Relaxed surfaces of Zr2IrPd5 (P4/mmm)

Miller indices refer to the conventional cell with roughly a = 4.0 Å, c = 8.0 Å. A slab's termination, or an adsorbate's site, needn't be the most stable one. Unless it was free, the lattice is the bulk crystal's, which may come from another functional.

A (112) slab (5 Ir, 25 Pd and 10 Zr atoms), relaxed in r2SCAN:
40
Lattice="5.6053 0 0 0 9.8389 0 0 0 24.2302" pbc="T T F"
Pd 0 1.732 7.499
Pd 1.423 4.195 7.514
Pd 4.183 4.195 7.514
Pd 1.41 9.126 7.515
Pd 4.195 9.126 7.515
Zr 2.803 1.737 7.594
Zr 0 6.608 7.633
Ir 2.803 6.632 7.627
Zr 0 0.138 9.71
Pd 2.803 0.142 9.816
Pd 1.405 2.584 9.806
Pd 4.201 2.584 9.806
Ir 0 5.061 9.811
Zr 2.803 5.058 9.759
Pd 1.395 7.543 9.847
Pd 4.21 7.543 9.847
Pd 1.398 0.987 12.103
Pd 4.208 0.987 12.103
Zr 0 3.452 12.115
Ir 2.803 3.452 12.115
Pd 1.398 5.918 12.127
Pd 4.208 5.918 12.127
Pd 0 8.372 12.115
Zr 2.803 8.372 12.115
Ir 0 1.844 14.419
Pd 1.405 4.32 14.424
Pd 4.201 4.32 14.424
Pd 2.803 6.763 14.414
Pd 1.395 9.201 14.384
Pd 4.21 9.201 14.384
Zr 2.803 1.847 14.471
Zr 0 6.767 14.52
Zr 0 0.297 16.597
Ir 2.803 0.273 16.603
Zr 2.803 5.167 16.636
Pd 1.423 2.709 16.716
Pd 4.183 2.709 16.716
Pd 0 5.172 16.731
Pd 1.41 7.617 16.715
Pd 4.195 7.617 16.715

A (001) slab (2 Ir, 10 Pd and 4 Zr atoms), relaxed in r2SCAN with the first 8 atoms held:
16
Lattice="3.9635 0 0 0 3.9635 0 0 0 29.136" pbc="T T F"
Pd 1.982 0 11.514
Pd 0 1.982 11.514
Zr 0 0 13.55
Ir 1.982 1.982 13.55
Pd 1.982 0 15.586
Pd 0 1.982 15.586
Zr 0 0 17.593
Pd 1.982 1.982 17.593
Pd 1.982 0 7.574
Pd 0 1.982 7.574
Zr 0 0 9.462
Pd 1.982 1.982 9.497
Pd 1.982 0 19.606
Pd 0 1.982 19.606
Ir 1.982 1.982 21.555
Zr 0 0 21.669

A (113) slab (12 Ir, 60 Pd and 24 Zr atoms), relaxed in r2SCAN:
96
Lattice="5.6053 0 0 0 23.3305 0 0 0 26.6564" pbc="T T F"
Ir 2.803 0.094 7.682
Zr 0 23.094 7.716
Pd 1.389 2.457 8.016
Pd 4.216 2.457 8.016
Pd 1.398 14.237 8.051
Pd 4.208 14.237 8.051
Pd 0 4.846 8.475
Pd 2.803 16.576 8.466
Zr 2.803 4.821 8.59
Zr 0 16.484 8.572
Pd 1.421 7.237 8.972
Pd 4.184 7.237 8.972
Pd 1.379 18.956 8.98
Pd 4.226 18.956 8.98
Zr 2.803 21.387 9.221
Ir 0 21.323 9.443
Zr 0 9.567 9.584
Ir 2.803 9.591 9.566
Pd 1.405 12.028 9.885
Pd 4.201 12.028 9.885
Pd 1.396 0.436 10.005
Pd 4.209 0.436 10.005
Zr 0 2.849 10.327
Pd 2.803 2.822 10.449
Pd 0 14.433 10.401
Zr 2.803 14.48 10.351
Pd 1.404 5.219 10.917
Pd 4.201 5.219 10.917
Pd 1.395 16.874 10.878
Pd 4.21 16.874 10.878
Zr 2.803 7.662 11.337
Ir 0 7.63 11.412
Zr 0 19.26 11.402
Ir 2.803 19.307 11.351
Pd 1.395 10.064 11.933
Pd 4.21 10.064 11.933
Pd 1.418 21.7 11.862
Pd 4.187 21.7 11.862
Zr 0 12.429 12.261
Pd 2.803 12.451 12.328
Pd 0 0.796 12.36
Zr 2.803 0.771 12.427
Pd 1.395 3.183 12.847
Pd 4.211 3.183 12.847
Pd 1.401 14.856 12.815
Pd 4.204 14.856 12.815
Ir 2.803 5.598 13.347
Ir 0 17.277 13.31
Zr 2.803 17.301 13.286
Zr 0 5.574 13.37
Pd 1.401 8.019 13.841
Pd 4.204 8.019 13.841
Pd 1.408 19.692 13.81
Pd 4.197 19.692 13.81
Zr 0 22.104 14.23
Pd 0 10.425 14.328
Pd 2.803 22.08 14.297
Zr 2.803 10.447 14.396
Pd 1.408 12.812 14.723
Pd 4.198 12.812 14.723
Pd 1.385 1.175 14.794
Pd 4.221 1.175 14.794
Ir 2.803 15.245 15.244
Ir 0 3.568 15.305
Zr 2.803 3.616 15.254
Zr 0 15.214 15.319
Pd 1.399 17.656 15.74
Pd 4.206 17.656 15.74
Pd 1.407 6.001 15.779
Pd 4.198 6.001 15.779
Pd 0 20.054 16.208
Zr 0 8.395 16.305
Pd 2.803 8.442 16.256
Zr 2.803 20.026 16.33
Pd 1.407 22.44 16.651
Pd 4.199 22.44 16.651
Pd 1.398 10.848 16.772
Pd 4.207 10.848 16.772
Ir 0 13.284 17.091
Zr 2.803 13.309 17.072
Ir 2.803 1.552 17.213
Zr 0 1.489 17.436
Pd 1.423 3.92 17.677
Pd 4.182 3.92 17.677
Pd 1.382 15.639 17.685
Pd 4.224 15.639 17.685
Zr 2.803 6.391 18.084
Zr 0 18.055 18.066
Pd 0 6.299 18.19
Pd 2.803 18.03 18.182
Pd 1.405 8.639 18.605
Pd 4.2 8.639 18.605
Pd 1.414 20.419 18.641
Pd 4.191 20.419 18.641
Zr 2.803 23.112 18.94
Ir 0 22.782 18.974

A (111) slab (8 Ir, 40 Pd and 16 Zr atoms), relaxed in r2SCAN:
64
Lattice="5.6053 0 0 0 17.1161 0 0 0 25.5923" pbc="T T F"
Zr 0 16.98 7.715
Ir 2.803 17.035 7.705
Pd 1.422 14.675 8.155
Pd 4.183 14.675 8.155
Pd 1.394 6.205 8.287
Pd 4.211 6.205 8.287
Pd 2.803 3.84 8.833
Pd 0 12.339 8.787
Zr 0 3.9 8.924
Zr 2.803 12.372 8.916
Pd 1.386 1.552 9.393
Pd 4.219 1.552 9.393
Pd 1.415 10.001 9.459
Pd 4.19 10.001 9.459
Zr 2.803 16.176 10.083
Ir 2.803 7.656 10.22
Ir 0 16.214 10.153
Zr 0 7.635 10.263
Pd 1.399 5.248 10.829
Pd 4.207 5.248 10.829
Pd 1.401 13.807 10.798
Pd 4.204 13.807 10.798
Zr 0 11.416 11.328
Zr 2.803 2.89 11.445
Pd 0 2.891 11.464
Pd 2.803 11.449 11.469
Pd 1.4 0.547 12.126
Pd 4.205 0.547 12.126
Pd 1.402 9.142 12.167
Pd 4.203 9.142 12.167
Zr 2.803 6.774 12.743
Ir 0 6.741 12.802
Zr 0 15.229 12.849
Ir 2.803 15.262 12.79
Pd 1.401 12.861 13.426
Pd 4.205 12.861 13.426
Pd 1.403 4.339 13.467
Pd 4.203 4.339 13.467
Zr 0 1.997 14.148
Pd 2.803 1.996 14.128
Pd 0 10.554 14.123
Zr 2.803 10.587 14.265
Pd 1.402 8.196 14.794
Pd 4.204 8.196 14.794
Pd 1.404 16.755 14.763
Pd 4.201 16.755 14.763
Zr 2.803 14.368 15.33
Ir 2.803 5.789 15.44
Ir 0 14.347 15.372
Zr 0 5.827 15.509
Pd 1.387 12.002 16.134
Pd 4.218 12.002 16.134
Pd 1.416 3.335 16.2
Pd 4.189 3.335 16.2
Zr 2.803 0.987 16.669
Zr 0 9.631 16.677
Pd 0 1.047 16.759
Pd 2.803 9.664 16.805
Pd 1.409 15.798 17.305
Pd 4.197 15.798 17.305
Pd 1.381 7.328 17.437
Pd 4.225 7.328 17.437
Ir 0 4.968 17.888
Zr 2.803 5.023 17.878
